Relaxed structures: NaSbO3/AgTaO3 on CaTiO3(001)

Each layer is strained to the substrate's lattice, and an alloy is one ordered cell. In a superlattice, the layers' middles were held while the interfaces relaxed.

A superlattice of the two layers (Ag11Na13O72Sb13Ta11), relaxed in r2SCAN:
120
Lattice="5.401 0 0 0 5.401 0 0 0 47.0199" pbc="T T T"
Ta -0.001 0.008 0.027
Sb 2.703 2.705 0.022
O 3.761 1.068 0.234
O 4.33 3.761 0.233
O 0.246 0.059 2.016
Ag 5.39 2.626 2.011
O 2.427 2.77 2.001
Ag 2.693 5.343 2.014
O 3.772 1.08 3.851
O 4.333 3.778 3.851
Ta 0.007 0.005 4.009
Ta 2.696 2.706 4.004
O 1.059 1.649 4.175
O 1.646 4.351 4.174
Ag 2.71 0.053 6.008
O 2.882 2.656 5.999
Ag 5.392 2.753 6.008
O 5.218 5.355 6.009
O 1.05 1.65 7.881
O 1.651 4.35 7.881
Ta 0 0 8.005
Ta 2.7 2.7 8.005
O 3.75 1.051 8.129
O 4.351 3.751 8.129
O 0.163 0.043 10.006
Ag 0.005 2.658 10.006
O 2.538 2.743 10.006
Ag 2.696 5.358 10.006
O 3.75 1.051 11.883
O 4.351 3.751 11.883
Ta 0 0 12.007
Ta 2.7 2.7 12.007
O 1.05 1.65 12.132
O 1.651 4.35 12.132
Ag 2.705 0.043 14.009
O 2.863 2.658 14.009
Ag 5.396 2.743 14.009
O 5.238 5.358 14.009
O 1.052 1.649 15.858
O 1.647 4.35 15.874
Ta 0.001 0.001 16.01
Ta 2.696 2.701 16.007
O 3.756 1.061 16.147
O 4.341 3.762 16.153
O 0.204 0.07 18.009
Ag 0.013 2.632 18.003
O 2.482 2.741 18.009
Ag 2.689 5.355 18.015
O 4.347 3.748 19.777
O 3.751 1.042 19.861
Ta 5.379 0.007 20.004
Ta 2.7 2.726 19.999
O 1.116 1.573 20.208
O 1.629 4.318 20.21
Na 2.687 0.164 21.957
O 3.02 2.646 21.977
Ag 0.009 2.792 21.959
O 5.062 5.304 21.981
O 1.088 1.615 23.628
O 1.669 4.356 23.652
Sb 2.708 2.706 23.936
Sb 0.009 5.385 23.933
O 3.788 1.087 24.221
O 4.318 3.797 24.299
Na 2.733 5.206 25.846
O 0.453 0.13 25.861
Na 5.376 2.49 25.868
O 2.248 2.809 25.861
O 3.784 1.088 27.444
O 4.321 3.788 27.447
Sb 2.703 2.699 27.786
Sb 0 5.399 27.785
O 1.085 1.606 28.126
O 1.618 4.307 28.121
Na 2.665 0.204 29.707
O 3.168 2.574 29.709
Na 0.036 2.905 29.708
O 4.935 5.275 29.708
O 1.085 1.607 31.289
O 1.616 4.308 31.289
Sb 0 0 31.631
Sb 2.7 2.7 31.631
O 3.785 1.093 31.974
O 4.316 3.794 31.974
O 0.467 0.125 33.555
Na 5.365 2.495 33.555
O 2.234 2.826 33.555
Na 2.737 5.195 33.555
O 3.785 1.093 35.136
O 4.316 3.794 35.136
Sb 0 0 35.478
Sb 2.7 2.7 35.478
O 1.085 1.607 35.821
O 1.616 4.308 35.821
Na 2.664 0.206 37.402
O 3.167 2.575 37.402
Na 0.036 2.906 37.402
O 4.934 5.276 37.402
O 1.085 1.607 38.984
O 1.616 4.308 38.983
Sb 0 0 39.324
Sb 2.701 2.7 39.326
O 3.785 1.092 39.668
O 4.317 3.793 39.668
O 0.464 0.123 41.247
O 2.238 2.827 41.249
Na 5.366 2.496 41.254
Na 2.735 5.195 41.251
O 3.778 1.085 42.844
O 4.321 3.786 42.85
Sb 2.697 2.697 43.174
Sb 0.002 5.399 43.169
O 1.075 1.616 43.503
O 1.622 4.314 43.512
Na 2.693 0.173 45.115
O 3.13 2.585 45.101
Na 0.025 2.881 45.114
O 5.026 5.319 45.103
O 1.113 1.586 46.766
O 1.595 4.281 46.762
